Relaxed structures: TiOHCl

Biaxial strain was applied to TiOHCl in the (001) plane. Positive strain is tensile. Indices refer to the conventional cell of the ordered crystal (Pmm2). The atoms and the rest of the lattice relaxed, so that the only stress is the imposed one.

TiOHCl (Pmm2), spin-polarized, relaxed in r2SCAN (VASP) (doubtful):
{"group": "Pmm2", "cell": {"a": 3.047, "b": 3.131, "c": 5.451}, "sites": [["Cl", "1c", 0.5, 0, 0.0117], ["H", "1a", 0, 0, 0.6743], ["O", "1a", 0, 0, 0.4947], ["Ti", "1d", 0.5, 0.5, 0.3554]]}

TiOHCl (Pmm2), spin-polarized, relaxed in LDA (SIESTA) (doubtful):
{"group": "Pmm2", "cell": {"a": 2.912, "b": 2.946, "c": 5.191}, "sites": [["Cl", "1c", 0.5, 0, 0.0006], ["H", "1a", 0, 0, 0.6893], ["O", "1a", 0, 0, 0.4925], ["Ti", "1d", 0.5, 0.5, 0.3538]]}

TiOHCl (Pmm2), -1.6% biaxial strain in the (001) plane, spin-polarized, relaxed in PBEsol (VASP):
{"group": "Pmm2", "cell": {"a": 2.917, "b": 2.94, "c": 5.474}, "sites": [["Cl", "1c", 0.5, 0, 0.0096], ["H", "1a", 0, 0, 0.6813], ["O", "1a", 0, 0, 0.4994], ["Ti", "1d", 0.5, 0.5, 0.3459]]}

TiOHCl (Pmm2), -1.6% biaxial strain in the (001) plane, spin-polarized, relaxed in LDA (SIESTA) (doubtful):
{"group": "Pmm2", "cell": {"a": 2.865, "b": 2.899, "c": 5.236}, "sites": [["Cl", "1c", 0.5, 0, 0.9996], ["H", "1a", 0, 0, 0.6902], ["O", "1a", 0, 0, 0.4947], ["Ti", "1d", 0.5, 0.5, 0.3516]]}

TiOHCl (Pmm2), -0.8% biaxial strain in the (001) plane, spin-polarized, relaxed in PBEsol (VASP):
{"group": "Pmm2", "cell": {"a": 2.94, "b": 2.964, "c": 5.454}, "sites": [["Cl", "1c", 0.5, 0, 0.01], ["H", "1a", 0, 0, 0.6809], ["O", "1a", 0, 0, 0.4984], ["Ti", "1d", 0.5, 0.5, 0.3468]]}

TiOHCl (Pmm2), -0.8% biaxial strain in the (001) plane, spin-polarized, relaxed in LDA (SIESTA) (doubtful):
{"group": "Pmm2", "cell": {"a": 2.889, "b": 2.922, "c": 5.213}, "sites": [["Cl", "1c", 0.5, 0, 0.0001], ["H", "1a", 0, 0, 0.6897], ["O", "1a", 0, 0, 0.4936], ["Ti", "1d", 0.5, 0.5, 0.3527]]}

TiOHCl (Pmm2), +0.8% biaxial strain in the (001) plane, spin-polarized, relaxed in PBEsol (VASP):
{"group": "Pmm2", "cell": {"a": 2.988, "b": 3.011, "c": 5.403}, "sites": [["Cl", "1c", 0.5, 0, 0.01], ["H", "1a", 0, 0, 0.6803], ["O", "1a", 0, 0, 0.4961], ["Ti", "1d", 0.5, 0.5, 0.3497]]}

TiOHCl (Pmm2), +0.8% biaxial strain in the (001) plane, spin-polarized, relaxed in LDA (SIESTA) (doubtful):
{"group": "Pmm2", "cell": {"a": 2.935, "b": 2.969, "c": 5.17}, "sites": [["Cl", "1c", 0.5, 0, 0.0009], ["H", "1a", 0, 0, 0.6889], ["O", "1a", 0, 0, 0.4915], ["Ti", "1d", 0.5, 0.5, 0.3548]]}

TiOHCl (Pmm2), +1.6% biaxial strain in the (001) plane, spin-polarized, relaxed in PBEsol (VASP):
{"group": "Pmm2", "cell": {"a": 3.012, "b": 3.035, "c": 5.374}, "sites": [["Cl", "1c", 0.5, 0, 0.0098], ["H", "1a", 0, 0, 0.68], ["O", "1a", 0, 0, 0.4949], ["Ti", "1d", 0.5, 0.5, 0.3513]]}

TiOHCl (Pmm2), +1.6% biaxial strain in the (001) plane, spin-polarized, relaxed in r2SCAN (VASP) (doubtful):
{"group": "Pmm2", "cell": {"a": 3.096, "b": 3.181, "c": 5.427}, "sites": [["Cl", "1c", 0.5, 0, 0.0129], ["H", "1a", 0, 0, 0.6736], ["O", "1a", 0, 0, 0.4934], ["Ti", "1d", 0.5, 0.5, 0.3562]]}

TiOHCl (Pmm2), +1.6% biaxial strain in the (001) plane, spin-polarized, relaxed in LDA (SIESTA) (doubtful):
{"group": "Pmm2", "cell": {"a": 2.959, "b": 2.993, "c": 5.149}, "sites": [["Cl", "1c", 0.5, 0, 0.0013], ["H", "1a", 0, 0, 0.6886], ["O", "1a", 0, 0, 0.4905], ["Ti", "1d", 0.5, 0.5, 0.3558]]}

TiOHCl (Pmm2), +1.6% biaxial strain in the (001) plane, other dimensions held, spin-polarized, relaxed in PBEsol (VASP):
{"group": "Pmm2", "cell": {"a": 3.012, "b": 3.035, "c": 5.431}, "sites": [["Cl", "1c", 0.5, 0, 0.0128], ["H", "1a", 0, 0, 0.6779], ["O", "1a", 0, 0, 0.4948], ["Ti", "1d", 0.5, 0.5, 0.3506]]}

TiOHCl (Pmm2), +1.6% biaxial strain in the (001) plane, other dimensions held, spin-polarized, relaxed in LDA (SIESTA) (doubtful):
{"group": "Pmm2", "cell": {"a": 2.959, "b": 2.993, "c": 5.191}, "sites": [["Cl", "1c", 0.5, 0, 0.0031], ["H", "1a", 0, 0, 0.6872], ["O", "1a", 0, 0, 0.4908], ["Ti", "1d", 0.5, 0.5, 0.355]]}
